Relaxed structures from a DFT study of cyclo[C(CH(CH3)2)CH2CH2CH(CH3)CHCH] adsorbed on Ru(0001)

They can include metastable forms and reference structures, such as a clean host or a free molecule. Learned potentials proposed many of the starting structures, and made any amorphous part.

A slab (C10H17Ru100), relaxed in rev-vdW-DF2 with the first 50 atoms held:
127
Lattice="13.5531 0 0 -6.7765 11.7373 0 0 0 25" pbc="T T F"
Ru 0 1.565 6
Ru 2.711 1.565 6
Ru 5.421 1.565 6
Ru 8.132 1.565 6
Ru 10.842 1.565 6
Ru -1.355 3.912 6
Ru 1.355 3.912 6
Ru 4.066 3.912 6
Ru 6.777 3.912 6
Ru 9.487 3.912 6
Ru -2.711 6.26 6
Ru 0 6.26 6
Ru 2.711 6.26 6
Ru 5.421 6.26 6
Ru 8.132 6.26 6
Ru -4.066 8.607 6
Ru -1.355 8.607 6
Ru 1.355 8.607 6
Ru 4.066 8.607 6
Ru 6.776 8.607 6
Ru -5.421 10.955 6
Ru -2.711 10.955 6
Ru 0 10.955 6
Ru 2.711 10.955 6
Ru 5.421 10.955 6
Ru 1.355 0.782 8.138
Ru 4.066 0.782 8.138
Ru 6.777 0.782 8.138
Ru 9.487 0.782 8.138
Ru 12.198 0.782 8.138
Ru 0 3.13 8.138
Ru 2.711 3.13 8.138
Ru 5.421 3.13 8.138
Ru 8.132 3.13 8.138
Ru 10.843 3.13 8.138
Ru -1.355 5.477 8.138
Ru 1.355 5.477 8.138
Ru 4.066 5.477 8.138
Ru 6.777 5.477 8.138
Ru 9.487 5.477 8.138
Ru -2.711 7.825 8.138
Ru 0 7.825 8.138
Ru 2.711 7.825 8.138
Ru 5.421 7.825 8.138
Ru 8.132 7.825 8.138
Ru -4.066 10.172 8.138
Ru -1.355 10.172 8.138
Ru 1.355 10.172 8.138
Ru 4.066 10.172 8.138
Ru 6.777 10.172 8.138
Ru -0.004 1.569 10.278
Ru 2.726 1.564 10.278
Ru 5.412 1.566 10.273
Ru 8.141 1.572 10.275
Ru 10.838 1.562 10.28
Ru -1.355 3.91 10.273
Ru 1.349 3.918 10.275
Ru 4.067 3.915 10.275
Ru 6.773 3.912 10.279
Ru 9.484 3.915 10.273
Ru -2.712 6.26 10.277
Ru 0.002 6.258 10.28
Ru 2.709 6.263 10.273
Ru 5.418 6.262 10.275
Ru 8.129 6.263 10.276
Ru -4.074 8.601 10.277
Ru -1.354 8.619 10.273
Ru 1.358 8.607 10.272
Ru 4.065 8.607 10.273
Ru 6.774 8.608 10.274
Ru -5.432 10.953 10.28
Ru -2.711 10.958 10.251
Ru -0.004 10.952 10.269
Ru 2.712 10.956 10.28
Ru 5.419 10.951 10.275
Ru 1.319 0.799 12.331
Ru 6.8 0.807 12.33
Ru 9.503 0.791 12.336
Ru 12.187 0.778 12.343
Ru -0.023 3.141 12.332
Ru 8.135 3.14 12.338
Ru 10.841 3.13 12.339
Ru 2.707 3.16 12.341
Ru 5.431 3.157 12.335
Ru -1.354 5.478 12.338
Ru 1.352 5.488 12.343
Ru 4.068 5.487 12.339
Ru 6.774 5.473 12.342
Ru 9.483 5.478 12.342
Ru -2.71 7.779 12.327
Ru 0.004 7.796 12.33
Ru 2.716 7.817 12.341
Ru 5.421 7.826 12.341
Ru 8.128 7.819 12.343
Ru -4.1 10.143 12.349
Ru 1.376 10.161 12.343
Ru 4.069 10.174 12.343
Ru 6.762 10.164 12.341
Ru 4.046 0.799 12.422
Ru -1.348 10.161 12.384
C -2.796 10.971 14.237
H 1.66 0.746 14.34
H -3.772 10.373 14.286
H 6.814 0.761 14.355
H 2.738 3.154 14.543
C -1.61 10.173 14.532
H 1.314 10.344 14.54
C 3.831 0.637 14.6
H -1.847 9.125 14.774
C 2.441 1.041 15.113
H 5.087 2.322 15.152
C 6.296 0.538 15.336
C 4.96 1.258 15.423
C 2.303 2.536 15.367
H 1.25 2.828 15.478
H 0.663 8.977 15.495
C 0.754 10.072 15.471
C -0.599 10.767 15.502
H 7.002 0.959 16.073
H -4.792 10.901 16.161
H 2.849 2.841 16.275
H 1.4 10.397 16.302
C 2.017 0.245 16.36
H 4.654 1.254 16.489
H -1.026 10.597 16.516
H 1.015 0.557 16.687
H 2.716 0.422 17.193

A slab (C10H17Ru100), relaxed in rev-vdW-DF2 with the first 50 atoms held:
127
Lattice="13.5531 0 0 -6.7765 11.7373 0 0 0 25" pbc="T T F"
Ru 0 1.565 6
Ru 2.711 1.565 6
Ru 5.421 1.565 6
Ru 8.132 1.565 6
Ru 10.842 1.565 6
Ru -1.355 3.912 6
Ru 1.355 3.912 6
Ru 4.066 3.912 6
Ru 6.777 3.912 6
Ru 9.487 3.912 6
Ru -2.711 6.26 6
Ru 0 6.26 6
Ru 2.711 6.26 6
Ru 5.421 6.26 6
Ru 8.132 6.26 6
Ru -4.066 8.607 6
Ru -1.355 8.607 6
Ru 1.355 8.607 6
Ru 4.066 8.607 6
Ru 6.776 8.607 6
Ru -5.421 10.955 6
Ru -2.711 10.955 6
Ru 0 10.955 6
Ru 2.711 10.955 6
Ru 5.421 10.955 6
Ru 1.355 0.782 8.138
Ru 4.066 0.782 8.138
Ru 6.777 0.782 8.138
Ru 9.487 0.782 8.138
Ru 12.198 0.782 8.138
Ru 0 3.13 8.138
Ru 2.711 3.13 8.138
Ru 5.421 3.13 8.138
Ru 8.132 3.13 8.138
Ru 10.843 3.13 8.138
Ru -1.355 5.477 8.138
Ru 1.355 5.477 8.138
Ru 4.066 5.477 8.138
Ru 6.777 5.477 8.138
Ru 9.487 5.477 8.138
Ru -2.711 7.825 8.138
Ru 0 7.825 8.138
Ru 2.711 7.825 8.138
Ru 5.421 7.825 8.138
Ru 8.132 7.825 8.138
Ru -4.066 10.172 8.138
Ru -1.355 10.172 8.138
Ru 1.355 10.172 8.138
Ru 4.066 10.172 8.138
Ru 6.777 10.172 8.138
Ru -0.003 1.565 10.274
Ru 2.708 1.569 10.28
Ru 5.423 1.567 10.275
Ru 8.133 1.566 10.274
Ru 10.842 1.566 10.271
Ru -1.358 3.915 10.274
Ru 1.354 3.914 10.284
Ru 4.065 3.899 10.278
Ru 6.778 3.914 10.278
Ru 9.488 3.911 10.274
Ru -2.709 6.259 10.271
Ru -0.005 6.26 10.27
Ru 2.712 6.265 10.262
Ru 5.419 6.261 10.266
Ru 8.13 6.264 10.268
Ru -4.063 8.606 10.278
Ru -1.362 8.611 10.281
Ru 1.362 8.605 10.283
Ru 4.062 8.601 10.27
Ru 6.771 8.606 10.278
Ru -5.419 10.958 10.28
Ru -2.712 10.956 10.276
Ru 0.001 10.954 10.279
Ru 2.701 10.959 10.274
Ru 5.427 10.963 10.278
Ru 1.356 0.79 12.341
Ru 4.067 0.784 12.341
Ru 6.78 0.779 12.344
Ru 9.481 0.793 12.339
Ru 12.197 0.803 12.335
Ru -0.004 3.122 12.34
Ru 2.711 3.117 12.34
Ru 5.427 3.126 12.34
Ru 8.133 3.132 12.342
Ru 10.843 3.128 12.343
Ru 4.076 5.437 12.345
Ru 6.809 5.449 12.328
Ru -1.373 5.467 12.333
Ru 1.331 5.455 12.338
Ru 9.487 5.481 12.34
Ru -2.723 7.821 12.342
Ru -0.027 7.839 12.341
Ru 8.159 7.816 12.331
Ru -4.055 10.174 12.336
Ru -1.362 10.182 12.338
Ru 1.339 10.2 12.335
Ru 4.055 10.207 12.332
Ru 6.798 10.187 12.344
Ru 2.686 7.824 12.417
Ru 5.439 7.836 12.386
C 4.027 6.979 14.247
H 1.53 5.747 14.338
H 4.054 5.838 14.293
H 4.14 10.203 14.346
C 5.312 7.604 14.535
H 0.01 7.898 14.542
H 6.644 10.22 14.544
C 2.737 7.559 14.595
H 6.102 6.874 14.771
C 1.681 6.569 15.111
H 1.915 9.497 15.144
C 4.065 9.643 15.327
C 0.325 7.213 15.368
C 2.77 8.851 15.414
H -0.462 6.456 15.487
C 5.308 8.78 15.5
H 7.49 8.968 15.502
C 6.59 9.599 15.474
H 4.054 10.466 16.061
H 3.062 5.216 16.153
H 0.344 7.843 16.272
H 6.63 10.319 16.307
C 2.151 5.797 16.355
H 5.234 8.328 16.515
H 2.622 8.586 16.481
H 1.37 5.094 16.683
H 2.357 6.487 17.189

A slab (C10H17Ru100), relaxed in rev-vdW-DF2 with the first 50 atoms held:
127
Lattice="13.5531 0 0 -6.7765 11.7373 0 0 0 25" pbc="T T F"
Ru 0 1.565 6
Ru 2.711 1.565 6
Ru 5.421 1.565 6
Ru 8.132 1.565 6
Ru 10.842 1.565 6
Ru -1.355 3.912 6
Ru 1.355 3.912 6
Ru 4.066 3.912 6
Ru 6.777 3.912 6
Ru 9.487 3.912 6
Ru -2.711 6.26 6
Ru 0 6.26 6
Ru 2.711 6.26 6
Ru 5.421 6.26 6
Ru 8.132 6.26 6
Ru -4.066 8.607 6
Ru -1.355 8.607 6
Ru 1.355 8.607 6
Ru 4.066 8.607 6
Ru 6.776 8.607 6
Ru -5.421 10.955 6
Ru -2.711 10.955 6
Ru 0 10.955 6
Ru 2.711 10.955 6
Ru 5.421 10.955 6
Ru 1.355 0.782 8.138
Ru 4.066 0.782 8.138
Ru 6.777 0.782 8.138
Ru 9.487 0.782 8.138
Ru 12.198 0.782 8.138
Ru 0 3.13 8.138
Ru 2.711 3.13 8.138
Ru 5.421 3.13 8.138
Ru 8.132 3.13 8.138
Ru 10.843 3.13 8.138
Ru -1.355 5.477 8.138
Ru 1.355 5.477 8.138
Ru 4.066 5.477 8.138
Ru 6.777 5.477 8.138
Ru 9.487 5.477 8.138
Ru -2.711 7.825 8.138
Ru 0 7.825 8.138
Ru 2.711 7.825 8.138
Ru 5.421 7.825 8.138
Ru 8.132 7.825 8.138
Ru -4.066 10.172 8.138
Ru -1.355 10.172 8.138
Ru 1.355 10.172 8.138
Ru 4.066 10.172 8.138
Ru 6.777 10.172 8.138
Ru 0.001 1.566 10.278
Ru 2.712 1.564 10.274
Ru 5.418 1.567 10.274
Ru 8.13 1.567 10.285
Ru 10.84 1.552 10.279
Ru -1.357 3.914 10.265
Ru 1.354 3.915 10.267
Ru 4.067 3.912 10.272
Ru 6.772 3.912 10.271
Ru 9.488 3.918 10.263
Ru -2.716 6.254 10.267
Ru -0.005 6.261 10.273
Ru 2.715 6.259 10.281
Ru 5.413 6.264 10.281
Ru 8.138 6.258 10.283
Ru -4.076 8.613 10.274
Ru -1.348 8.615 10.273
Ru 1.353 8.607 10.28
Ru 4.065 8.611 10.274
Ru 6.777 8.606 10.279
Ru -5.42 10.956 10.274
Ru -2.711 10.957 10.271
Ru -0.003 10.956 10.277
Ru 2.709 10.96 10.278
Ru 5.422 10.957 10.275
Ru 1.356 0.783 12.342
Ru 4.066 0.781 12.344
Ru 6.772 0.776 12.34
Ru 9.486 0.769 12.341
Ru 12.204 0.778 12.341
Ru 0.033 3.102 12.327
Ru 2.71 3.134 12.341
Ru 5.404 3.119 12.334
Ru 8.109 3.108 12.34
Ru 10.853 3.089 12.345
Ru 1.379 5.479 12.332
Ru 4.054 5.473 12.342
Ru 6.749 5.492 12.342
Ru 0.022 7.843 12.334
Ru 2.711 7.825 12.34
Ru 5.414 7.836 12.338
Ru -2.712 7.857 12.33
Ru 8.114 7.854 12.335
Ru -4.072 10.184 12.338
Ru -1.351 10.185 12.338
Ru 1.352 10.172 12.344
Ru 4.067 10.174 12.341
Ru 6.78 10.17 12.344
Ru -1.337 5.488 12.377
Ru 9.464 5.48 12.414
H 8.321 3.427 14.347
H 10.84 3.505 14.303
C 10.818 4.644 14.263
H -2.667 7.896 14.312
C -1.448 5.268 14.518
H 6.806 5.582 14.528
C 9.531 5.232 14.601
H -0.657 4.542 14.755
C 8.468 4.25 15.118
H -0.553 7.128 15.122
H 8.72 7.17 15.163
C -2.684 7.324 15.289
C 7.113 4.901 15.362
C -1.41 6.494 15.421
C 9.58 6.525 15.416
H 6.322 4.149 15.484
H -2.682 8.15 16.02
H 9.844 2.911 16.186
H 7.129 5.541 16.259
C 8.924 3.485 16.371
H 9.45 6.263 16.485
H 8.144 2.778 16.689
C -1.181 6.054 16.877
H -0.23 5.51 16.97
H 9.111 4.179 17.206
H -1.984 5.384 17.225
H -1.144 6.926 17.548

A slab (C10H17Ru100), relaxed in rev-vdW-DF2 with the first 50 atoms held:
127
Lattice="13.5531 0 0 -6.7765 11.7373 0 0 0 25" pbc="T T F"
Ru 0 1.565 6
Ru 2.711 1.565 6
Ru 5.421 1.565 6
Ru 8.132 1.565 6
Ru 10.842 1.565 6
Ru -1.355 3.912 6
Ru 1.355 3.912 6
Ru 4.066 3.912 6
Ru 6.777 3.912 6
Ru 9.487 3.912 6
Ru -2.711 6.26 6
Ru 0 6.26 6
Ru 2.711 6.26 6
Ru 5.421 6.26 6
Ru 8.132 6.26 6
Ru -4.066 8.607 6
Ru -1.355 8.607 6
Ru 1.355 8.607 6
Ru 4.066 8.607 6
Ru 6.776 8.607 6
Ru -5.421 10.955 6
Ru -2.711 10.955 6
Ru 0 10.955 6
Ru 2.711 10.955 6
Ru 5.421 10.955 6
Ru 1.355 0.782 8.138
Ru 4.066 0.782 8.138
Ru 6.777 0.782 8.138
Ru 9.487 0.782 8.138
Ru 12.198 0.782 8.138
Ru 0 3.13 8.138
Ru 2.711 3.13 8.138
Ru 5.421 3.13 8.138
Ru 8.132 3.13 8.138
Ru 10.843 3.13 8.138
Ru -1.355 5.477 8.138
Ru 1.355 5.477 8.138
Ru 4.066 5.477 8.138
Ru 6.777 5.477 8.138
Ru 9.487 5.477 8.138
Ru -2.711 7.825 8.138
Ru 0 7.825 8.138
Ru 2.711 7.825 8.138
Ru 5.421 7.825 8.138
Ru 8.132 7.825 8.138
Ru -4.066 10.172 8.138
Ru -1.355 10.172 8.138
Ru 1.355 10.172 8.138
Ru 4.066 10.172 8.138
Ru 6.777 10.172 8.138
Ru 6.776 3.917 10.25
Ru 0 1.564 10.277
Ru 2.708 1.565 10.274
Ru 5.413 1.559 10.277
Ru 8.134 1.575 10.273
Ru 10.844 1.566 10.269
Ru -1.357 3.912 10.278
Ru 1.355 3.91 10.275
Ru 4.054 3.911 10.281
Ru 9.487 3.909 10.264
Ru -2.7 6.268 10.277
Ru -0.002 6.257 10.278
Ru 2.707 6.263 10.28
Ru 5.436 6.258 10.279
Ru 8.121 6.262 10.271
Ru -4.07 8.606 10.279
Ru -1.359 8.608 10.274
Ru 1.355 8.605 10.273
Ru 4.06 8.613 10.276
Ru 6.778 8.61 10.276
Ru -5.425 10.957 10.275
Ru -2.713 10.958 10.276
Ru -0.001 10.955 10.278
Ru 2.713 10.952 10.279
Ru 5.42 10.956 10.273
Ru 6.777 0.735 12.327
Ru 1.356 0.783 12.341
Ru 4.062 0.777 12.344
Ru 9.497 0.762 12.332
Ru 12.195 0.783 12.345
Ru -0.006 3.133 12.345
Ru 2.696 3.121 12.342
Ru 5.388 3.102 12.349
Ru 10.864 3.116 12.333
Ru -1.344 5.476 12.338
Ru 1.345 5.473 12.344
Ru 4.031 5.494 12.334
Ru 9.514 5.493 12.328
Ru -2.708 7.836 12.338
Ru -0.001 7.824 12.339
Ru 2.689 7.835 12.333
Ru 5.417 7.855 12.342
Ru 8.141 7.852 12.335
Ru -4.068 10.167 12.343
Ru -1.36 10.172 12.342
Ru 1.356 10.173 12.338
Ru 4.063 10.183 12.343
Ru 6.779 10.182 12.339
Ru 8.14 3.114 12.377
Ru 6.761 5.492 12.421
H 5.736 3.32 14.295
C 6.712 3.913 14.252
H 4.406 5.442 14.347
H 9.546 5.485 14.322
C 7.897 3.109 14.516
H 5.499 7.841 14.534
C 6.574 5.317 14.607
H 7.662 2.062 14.76
H 9.953 3.267 15.124
C 5.188 5.735 15.121
H 7.837 6.988 15.187
C 9.051 5.208 15.301
C 8.973 3.688 15.424
C 7.712 5.919 15.432
C 5.063 7.233 15.365
H 4.013 7.535 15.481
H 9.768 5.617 16.033
H 4.731 3.868 16.187
H 5.618 7.541 16.267
C 4.756 4.952 16.373
H 7.416 5.891 16.5
H 3.748 5.264 16.685
C 8.707 3.261 16.878
H 8.716 2.164 16.965
H 7.723 3.615 17.225
H 5.443 5.145 17.212
H 9.477 3.663 17.553
